Relaxed structures: Cmcm Pd3S(001) on P63/mmc Ti2AlN(0001)

4 cells of Pd3S(001) on 10 of Ti2AlN(0001), with [010] along [1-100]; the film is strained by +1.0% and −3.8% in the plane and +3.4% along its normal. The learned potential PET-MAD placed the film on the substrate, for up to three pairs of terminations. DFT then relaxed up to 6 Å on each side of the interface, with the rest of the substrate held and the rest of the film rigid, and the same atoms of each slab alone.

The interface (20 Al, 20 N, 48 Pd, 16 S and 40 Ti atoms), relaxed in r2SCAN+rVV10:
144
Lattice="0 5.1531 0 -14.8756 0 0 0 0 38.4" pbc="T T F"
Al -11.899 1.715 6.905
Al -8.924 1.715 6.905
Al -5.949 1.715 6.905
Al -2.974 1.715 6.905
Al 0.001 1.715 6.905
Al -13.387 4.291 6.905
Al -10.412 4.291 6.905
Al -7.437 4.291 6.905
Al -4.462 4.291 6.905
Al -1.486 4.291 6.905
Ti -13.388 0.858 9.132
Ti -10.413 0.858 9.132
Ti -7.438 0.858 9.132
Ti -4.463 0.858 9.132
Ti -1.488 0.858 9.132
Ti -11.901 3.434 9.132
Ti -8.926 3.434 9.132
Ti -5.95 3.434 9.132
Ti -2.975 3.434 9.132
Ti 0 3.434 9.132
N -11.902 0.001 10.304
N -8.927 0.001 10.304
N -5.951 0.001 10.304
N -2.976 0.001 10.304
N -0.001 0.001 10.304
N -13.389 2.577 10.304
N -10.414 2.577 10.304
N -7.439 2.577 10.304
N -4.464 2.577 10.304
N -1.489 2.577 10.304
Ti -11.902 1.718 11.465
Ti -8.926 1.718 11.465
Ti -5.951 1.718 11.465
Ti -2.976 1.718 11.465
Ti -0.001 1.718 11.465
Ti -13.389 4.294 11.465
Ti -10.414 4.294 11.465
Ti -7.439 4.294 11.465
Ti -4.464 4.294 11.465
Ti -1.488 4.294 11.465
Al -13.388 0.859 13.671
Al -10.413 0.859 13.671
Al -7.438 0.859 13.671
Al -4.463 0.859 13.671
Al -1.488 0.859 13.671
Al -11.9 3.435 13.671
Al -8.925 3.435 13.671
Al -5.95 3.435 13.671
Al -2.975 3.435 13.671
Al 0 3.435 13.671
Ti -14.868 1.709 15.902
Ti -11.907 1.708 15.901
Ti -8.925 1.713 15.91
Ti -5.949 1.709 15.897
Ti -2.973 1.715 15.912
Ti -13.387 4.291 15.886
Ti -10.406 4.293 15.903
Ti -7.45 4.292 15.911
Ti -4.449 4.293 15.911
Ti -1.492 4.295 15.904
N -5.949 5.138 17.038
N -8.911 0.005 17.085
N -2.987 0.008 17.084
N -13.387 2.556 17.081
N -10.396 2.568 17.067
N -7.453 2.561 17.056
N -4.446 2.565 17.057
N -1.5 2.57 17.068
N -14.861 5.147 17.059
N -11.914 5.147 17.058
Ti -10.405 0.844 18.205
Ti -1.492 0.845 18.211
Ti -14.872 3.433 18.176
Ti -11.902 3.433 18.172
Ti -5.95 3.381 18.17
Ti -13.386 0.811 18.287
Ti -7.39 0.85 18.266
Ti -4.505 0.856 18.268
Ti -8.936 3.419 18.273
Ti -2.961 3.426 18.27
S -5.912 4.785 20.015
S -9.467 1.909 20.101
S -2.385 1.948 20.098
S -13.37 3.984 20.142
Pd -14.773 1.98 20.371
Pd -11.963 1.975 20.363
Pd -11.042 4.619 20.367
Pd -0.807 4.63 20.375
Pd -7.268 2.652 20.459
Pd -4.594 2.691 20.471
Pd -8.401 5.087 20.575
Pd -3.435 5.125 20.574
Pd -13.36 0.265 21.975
Pd -5.921 0.713 21.978
Pd -9.674 3.041 22.044
Pd -2.184 3.058 22.049
Pd -11.102 1.211 23.547
Pd -0.746 1.218 23.532
S -13.363 1.972 23.542
Pd -7.35 3.907 23.469
Pd -4.501 3.909 23.477
Pd -8.195 1.315 23.653
Pd -3.653 1.318 23.654
S -5.925 2.131 23.707
Pd -14.803 3.788 23.676
Pd -11.921 3.783 23.672
S -9.618 4.642 23.656
S -2.229 4.649 23.666
Pd -13.361 0.424 25.238
Pd -5.923 0.424 25.238
Pd -9.642 3.001 25.238
Pd -2.204 3.001 25.238
S -9.637 1.396 26.852
S -2.199 1.396 26.852
Pd -14.796 2.194 26.86
Pd -11.924 2.193 26.857
Pd -7.358 2.194 26.86
Pd -4.486 2.193 26.857
S -13.356 3.973 26.852
S -5.918 3.973 26.852
Pd -11.077 4.771 26.86
Pd -8.205 4.769 26.857
Pd -3.639 4.771 26.86
Pd -0.767 4.769 26.857
Pd -13.362 0.414 28.481
Pd -5.924 0.414 28.481
Pd -9.643 2.991 28.481
Pd -2.205 2.991 28.481
Pd -11.084 1.174 30.061
Pd -8.201 1.175 30.065
Pd -3.646 1.174 30.061
Pd -0.764 1.175 30.065
Pd -14.802 3.751 30.061
Pd -11.92 3.751 30.065
Pd -7.365 3.751 30.061
Pd -4.482 3.751 30.065
S -13.36 1.997 30.154
S -5.922 1.997 30.154
S -9.641 4.573 30.154
S -2.203 4.573 30.154
Pd -13.363 0.339 31.608
Pd -5.925 0.339 31.608
Pd -9.644 2.915 31.608
Pd -2.206 2.915 31.608

The strained slab of Cmcm Pd3S(001) alone (48 Pd and 16 S atoms), relaxed in r2SCAN+rVV10:
64
Lattice="0 5.1531 0 -14.8756 0 0 0 0 25.6" pbc="T T F"
S -9.637 1.588 7.059
S -2.198 1.588 7.058
S -13.354 4.165 7.058
S -5.916 4.165 7.059
Pd -14.773 2.395 7.522
Pd -11.937 2.393 7.519
Pd -7.335 2.396 7.524
Pd -4.499 2.393 7.519
Pd -11.055 4.97 7.519
Pd -8.218 4.972 7.523
Pd -3.616 4.97 7.52
Pd -0.78 4.971 7.522
Pd -13.355 0.47 8.872
Pd -5.917 0.47 8.872
Pd -9.638 3.047 8.872
Pd -2.2 3.047 8.872
Pd -11.072 1.216 10.423
Pd -8.201 1.216 10.42
Pd -3.634 1.215 10.422
Pd -0.764 1.216 10.421
Pd -14.79 3.792 10.421
Pd -11.921 3.792 10.421
Pd -7.353 3.792 10.421
Pd -4.482 3.792 10.422
S -13.355 1.991 10.561
S -5.918 1.991 10.561
S -9.636 4.567 10.561
S -2.198 4.567 10.561
Pd -13.355 0.338 12.119
Pd -5.918 0.338 12.119
Pd -9.636 2.915 12.119
Pd -2.199 2.915 12.119
S -9.631 1.31 13.733
S -2.193 1.31 13.733
Pd -14.79 2.107 13.742
Pd -11.919 2.106 13.739
Pd -7.352 2.107 13.742
Pd -4.481 2.106 13.739
S -13.35 3.886 13.733
S -5.912 3.886 13.733
Pd -11.071 4.684 13.742
Pd -8.2 4.683 13.739
Pd -3.633 4.684 13.742
Pd -0.762 4.683 13.739
Pd -13.356 0.327 15.363
Pd -5.918 0.327 15.363
Pd -9.637 2.904 15.363
Pd -2.2 2.904 15.363
Pd -11.078 1.087 16.943
Pd -8.196 1.088 16.947
Pd -3.64 1.087 16.943
Pd -0.758 1.088 16.947
Pd -14.797 3.664 16.943
Pd -11.915 3.665 16.947
Pd -7.359 3.664 16.943
Pd -4.477 3.665 16.947
S -13.354 1.91 17.035
S -5.916 1.91 17.035
S -9.635 4.487 17.035
S -2.197 4.487 17.035
Pd -13.357 0.252 18.49
Pd -5.92 0.252 18.49
Pd -9.638 2.829 18.49
Pd -2.201 2.829 18.49

The interface (20 Al, 20 N, 48 Pd, 16 S and 40 Ti atoms), relaxed in r2SCAN+rVV10:
144
Lattice="0 5.1531 0 -14.8756 0 0 0 0 38.4" pbc="T T F"
Al -11.899 1.715 7.037
Al -8.924 1.715 7.037
Al -5.949 1.715 7.037
Al -2.974 1.715 7.037
Al 0.001 1.715 7.037
Al -13.387 4.291 7.037
Al -10.412 4.291 7.037
Al -7.437 4.291 7.037
Al -4.462 4.291 7.037
Al -1.486 4.291 7.037
Ti -13.388 0.858 9.265
Ti -10.413 0.858 9.265
Ti -7.438 0.858 9.265
Ti -4.463 0.858 9.265
Ti -1.488 0.858 9.265
Ti -11.901 3.434 9.265
Ti -8.926 3.434 9.265
Ti -5.95 3.434 9.265
Ti -2.975 3.434 9.265
Ti 0 3.434 9.265
N -11.902 0.001 10.436
N -8.927 0.001 10.436
N -5.951 0.001 10.436
N -2.976 0.001 10.436
N -0.001 0.001 10.436
N -13.389 2.577 10.436
N -10.414 2.577 10.436
N -7.439 2.577 10.436
N -4.464 2.577 10.436
N -1.489 2.577 10.436
Ti -11.902 1.718 11.598
Ti -8.926 1.718 11.598
Ti -5.951 1.718 11.598
Ti -2.976 1.718 11.598
Ti -0.001 1.718 11.598
Ti -13.389 4.294 11.598
Ti -10.414 4.294 11.598
Ti -7.439 4.294 11.598
Ti -4.464 4.294 11.598
Ti -1.488 4.294 11.598
Al -13.388 0.859 13.804
Al -10.413 0.859 13.804
Al -7.438 0.859 13.804
Al -4.463 0.859 13.804
Al -1.488 0.859 13.804
Al -11.9 3.435 13.804
Al -8.925 3.435 13.804
Al -5.95 3.435 13.804
Al -2.975 3.435 13.804
Al 0 3.435 13.804
Ti -11.912 1.72 16.034
Ti -8.927 1.708 16.005
Ti -5.95 1.72 16.01
Ti -2.962 1.74 16.047
Ti -10.415 4.286 16.015
Ti -7.438 4.287 16.01
Ti -4.463 4.311 16.019
Ti -0.006 1.738 16.091
Ti -13.403 4.293 16.067
Ti -1.469 4.316 16.064
N -2.972 0.034 17.21
N -13.4 2.595 17.245
N -10.405 2.563 17.172
N -7.434 2.562 17.165
N -4.475 2.59 17.17
N -11.891 5.144 17.191
N -8.929 5.134 17.163
N -5.959 5.151 17.172
N -0.003 0.014 17.268
N -1.477 2.624 17.257
Ti -10.395 0.839 18.326
Ti -7.457 0.844 18.322
Ti -4.502 0.879 18.341
Ti -8.914 3.413 18.324
Ti -5.959 3.426 18.334
Ti -3.005 3.473 18.32
Ti -13.35 0.871 18.363
Ti -1.506 0.902 18.41
Ti -11.862 3.426 18.353
Ti -14.858 3.46 18.495
S -2.016 4.58 20.253
Pd -11.733 1.735 20.43
Pd -8.884 1.683 20.403
Pd -6.121 1.692 20.371
Pd -3.365 2.01 20.372
Pd -10.242 4.223 20.389
Pd -7.43 4.277 20.414
Pd -4.59 4.43 20.444
Pd -14.664 1.335 20.453
Pd -13.017 4.305 20.476
Pd -0.509 3.586 21.683
Pd -1.988 0.727 22.227
S -13.325 2.574 22.199
S -5.921 3.157 22.248
S -9.829 0.42 22.259
Pd -4.699 1.129 22.637
Pd -7.544 0.884 22.877
Pd -11.316 3.663 23.008
Pd -3.754 3.753 23.09
Pd -14.312 0.727 23.159
Pd -1.405 2.624 24.371
Pd -9.695 0.128 24.665
Pd -6.039 2.692 24.688
S -3.65 1.929 24.763
S -11.111 2.042 24.754
S -0.052 4.482 24.818
S -7.428 4.571 24.764
Pd -2.257 0.07 24.903
Pd -8.846 2.713 24.866
Pd -13.415 2.775 24.879
Pd -12.471 0.206 25.047
Pd -5.164 0.124 25.096
Pd -14.849 0.952 26.442
Pd -7.412 0.952 26.442
Pd -11.13 3.529 26.442
Pd -3.693 3.529 26.442
S -14.843 2.561 28.045
S -7.405 2.561 28.045
S -11.124 5.138 28.045
S -3.686 5.138 28.045
Pd -12.559 1.77 28.091
Pd -9.697 1.771 28.084
Pd -5.121 1.77 28.091
Pd -2.259 1.771 28.084
Pd -13.416 4.348 28.084
Pd -8.84 4.346 28.091
Pd -5.978 4.348 28.084
Pd -1.402 4.346 28.091
Pd -14.847 1.008 29.706
Pd -7.41 1.008 29.706
Pd -11.129 3.585 29.706
Pd -3.691 3.585 29.706
Pd -12.555 0.299 31.155
Pd -9.699 0.3 31.159
Pd -5.118 0.299 31.155
Pd -2.262 0.3 31.159
Pd -13.418 2.877 31.159
Pd -8.836 2.875 31.155
Pd -5.981 2.877 31.159
Pd -1.399 2.875 31.155
S -11.131 2.08 31.446
S -3.693 2.08 31.446
S -14.85 4.657 31.446
S -7.412 4.657 31.446

The strained slab of Cmcm Pd3S(001) alone (48 Pd and 16 S atoms), relaxed in r2SCAN+rVV10:
64
Lattice="0 5.1531 0 -14.8756 0 0 0 0 25.6" pbc="T T F"
Pd -3.863 1.545 7.184
S -3.356 4.367 7.376
Pd -6.465 0.781 7.537
Pd -12.397 3.661 7.491
Pd -14.79 0.161 7.702
S -14.304 2.38 7.682
Pd -5.368 3.618 8.235
Pd -1.584 2.962 8.327
S -10.809 5.037 8.274
Pd -9.648 1.868 8.429
S -7.407 2.562 8.481
Pd -8.615 4.471 8.468
Pd -2.236 0.389 9.019
Pd -12.505 1.226 8.983
Pd -4.738 1.13 9.677
Pd -14.095 3.64 9.692
Pd -11.089 3.567 10.07
Pd -7.46 1.046 10.207
Pd -0.067 1.174 10.344
Pd -3.612 3.658 10.287
Pd -12.568 0.165 11.74
Pd -9.754 0.156 11.825
S -11.155 2.006 11.754
S -3.782 1.97 11.751
S -14.858 4.56 11.774
S -7.48 4.553 11.81
Pd -2.291 0.243 11.928
Pd -8.894 2.735 11.882
Pd -6.029 2.742 11.875
Pd -1.455 2.824 11.969
Pd -5.175 0.144 12.121
Pd -13.428 2.735 12.165
Pd -7.458 0.952 13.485
Pd -0.021 0.952 13.485
Pd -11.177 3.528 13.485
Pd -3.739 3.528 13.485
Pd -12.606 1.769 15.135
Pd -9.744 1.771 15.127
Pd -5.168 1.769 15.135
Pd -2.306 1.771 15.127
S -7.452 2.56 15.088
S -0.014 2.56 15.088
Pd -13.463 4.347 15.127
Pd -8.887 4.345 15.135
Pd -6.025 4.347 15.127
Pd -1.449 4.345 15.135
S -11.171 5.137 15.088
S -3.733 5.137 15.088
Pd -7.456 1.007 16.749
Pd -0.019 1.007 16.749
Pd -11.175 3.584 16.749
Pd -3.737 3.584 16.749
Pd -12.602 0.298 18.198
Pd -9.746 0.299 18.202
Pd -5.164 0.298 18.198
Pd -2.308 0.299 18.202
Pd -13.465 2.876 18.202
Pd -8.883 2.874 18.198
Pd -6.027 2.876 18.202
Pd -1.446 2.874 18.198
S -11.178 2.079 18.489
S -3.74 2.079 18.489
S -7.459 4.656 18.489
S -0.021 4.656 18.489

The interface (20 Al, 20 N, 48 Pd, 16 S and 40 Ti atoms), relaxed in r2SCAN+rVV10:
144
Lattice="0 5.1531 0 -14.8756 0 0 0 0 38.4" pbc="T T F"
Ti -11.9 1.714 7.202
Ti -8.925 1.714 7.202
Ti -5.949 1.714 7.202
Ti -2.974 1.714 7.202
Ti 0.001 1.714 7.202
Ti -13.387 4.29 7.202
Ti -10.412 4.29 7.202
Ti -7.437 4.29 7.202
Ti -4.462 4.29 7.202
Ti -1.487 4.29 7.202
N -11.9 0.001 8.359
N -8.925 0.001 8.359
N -5.95 0.001 8.359
N -2.975 0.001 8.359
N 0 0.001 8.359
N -13.388 2.577 8.359
N -10.413 2.577 8.359
N -7.438 2.577 8.359
N -4.463 2.577 8.359
N -1.488 2.577 8.359
Ti -13.387 0.857 9.512
Ti -10.412 0.857 9.512
Ti -7.437 0.857 9.512
Ti -4.461 0.857 9.512
Ti -1.486 0.857 9.512
Ti -11.899 3.434 9.512
Ti -8.924 3.434 9.512
Ti -5.949 3.434 9.512
Ti -2.974 3.434 9.512
Ti 0.001 3.434 9.512
Al -11.9 1.718 11.733
Al -8.925 1.718 11.733
Al -5.95 1.718 11.733
Al -2.975 1.718 11.733
Al 0 1.718 11.733
Al -13.388 4.294 11.733
Al -10.413 4.294 11.733
Al -7.438 4.294 11.733
Al -4.463 4.294 11.733
Al -1.488 4.294 11.733
Ti -4.442 0.842 13.948
Ti -5.971 3.419 13.948
Ti -7.446 0.824 13.955
Ti -13.383 0.875 13.959
Ti -10.419 0.868 13.95
Ti -1.506 0.873 13.971
Ti -14.869 3.445 13.95
Ti -8.906 3.45 13.971
Ti -2.967 3.4 13.955
Ti -11.905 3.452 13.959
N -11.908 0.027 15.134
N -2.977 0 15.125
N -0.003 0.02 15.1
N -4.45 2.526 15.097
N -13.381 2.603 15.134
N -10.41 2.597 15.1
N -7.436 2.576 15.125
N -1.498 2.566 15.141
N -8.914 5.142 15.141
N -5.963 5.103 15.097
Ti -8.927 1.726 16.224
Ti -5.962 1.654 16.182
Ti -4.452 4.23 16.182
Ti -1.486 4.302 16.224
Ti -14.859 1.729 16.272
Ti -11.865 1.761 16.307
Ti -13.424 4.337 16.308
Ti -10.43 4.306 16.272
Ti -2.998 1.688 16.491
Ti -7.414 4.265 16.491
Al -5.079 0.275 18.44
Al -10.105 0.658 18.41
Al -5.335 2.851 18.439
Al -0.31 3.232 18.41
Al -13.231 1.227 18.528
Al -7.48 1.226 18.458
Al -12.056 3.803 18.526
Al -2.934 3.804 18.457
Al -1.069 0.663 18.659
Al -9.342 3.242 18.659
Pd -3.224 1.497 19.641
Pd -7.188 4.074 19.643
Pd -13.998 4.633 19.95
Pd -11.289 2.059 19.953
Pd -8.7 1.216 20.586
Pd -5.888 1.448 20.569
Pd -1.712 3.793 20.585
Pd -4.525 4.024 20.569
Pd -1.064 1.204 21.445
Pd -9.35 3.78 21.445
S -10.779 0.463 21.716
S -14.51 3.04 21.716
S -3.224 0.387 21.786
Pd -13.064 1.28 21.841
S -7.189 2.963 21.787
Pd -12.226 3.857 21.844
Pd -3.394 2.361 22.88
Pd -7.026 4.937 22.882
Pd -10.663 2.146 23.223
Pd -14.627 4.724 23.223
Pd -1.992 0.518 24.615
Pd -4.785 0.566 24.643
Pd -8.425 3.092 24.626
Pd -5.632 3.142 24.633
Pd -12.24 0.434 24.746
S -7.024 1.256 24.657
Pd -13.052 3.01 24.744
S -3.394 3.833 24.657
Pd -9.264 0.488 24.832
S -14.56 1.27 24.762
Pd -1.152 3.067 24.833
S -10.733 3.846 24.761
Pd -10.785 2.226 26.331
Pd -3.347 2.226 26.331
Pd -14.504 4.803 26.331
Pd -7.066 4.803 26.331
S -10.778 0.617 27.935
S -3.341 0.617 27.935
S -14.497 3.194 27.935
S -7.059 3.194 27.935
Pd -13.07 1.407 27.974
Pd -8.494 1.409 27.981
Pd -5.632 1.407 27.974
Pd -1.057 1.409 27.981
Pd -12.213 3.986 27.981
Pd -9.351 3.984 27.974
Pd -4.776 3.986 27.981
Pd -1.913 3.984 27.974
Pd -10.783 2.171 29.596
Pd -3.345 2.171 29.596
Pd -14.502 4.747 29.596
Pd -7.064 4.747 29.596
Pd -12.21 0.303 31.045
Pd -9.354 0.302 31.049
Pd -4.772 0.303 31.045
Pd -1.916 0.302 31.049
Pd -13.073 2.878 31.049
Pd -8.491 2.88 31.045
Pd -5.635 2.878 31.049
Pd -1.053 2.88 31.045
S -14.504 1.098 31.336
S -7.067 1.098 31.336
S -10.786 3.675 31.336
S -3.348 3.675 31.336
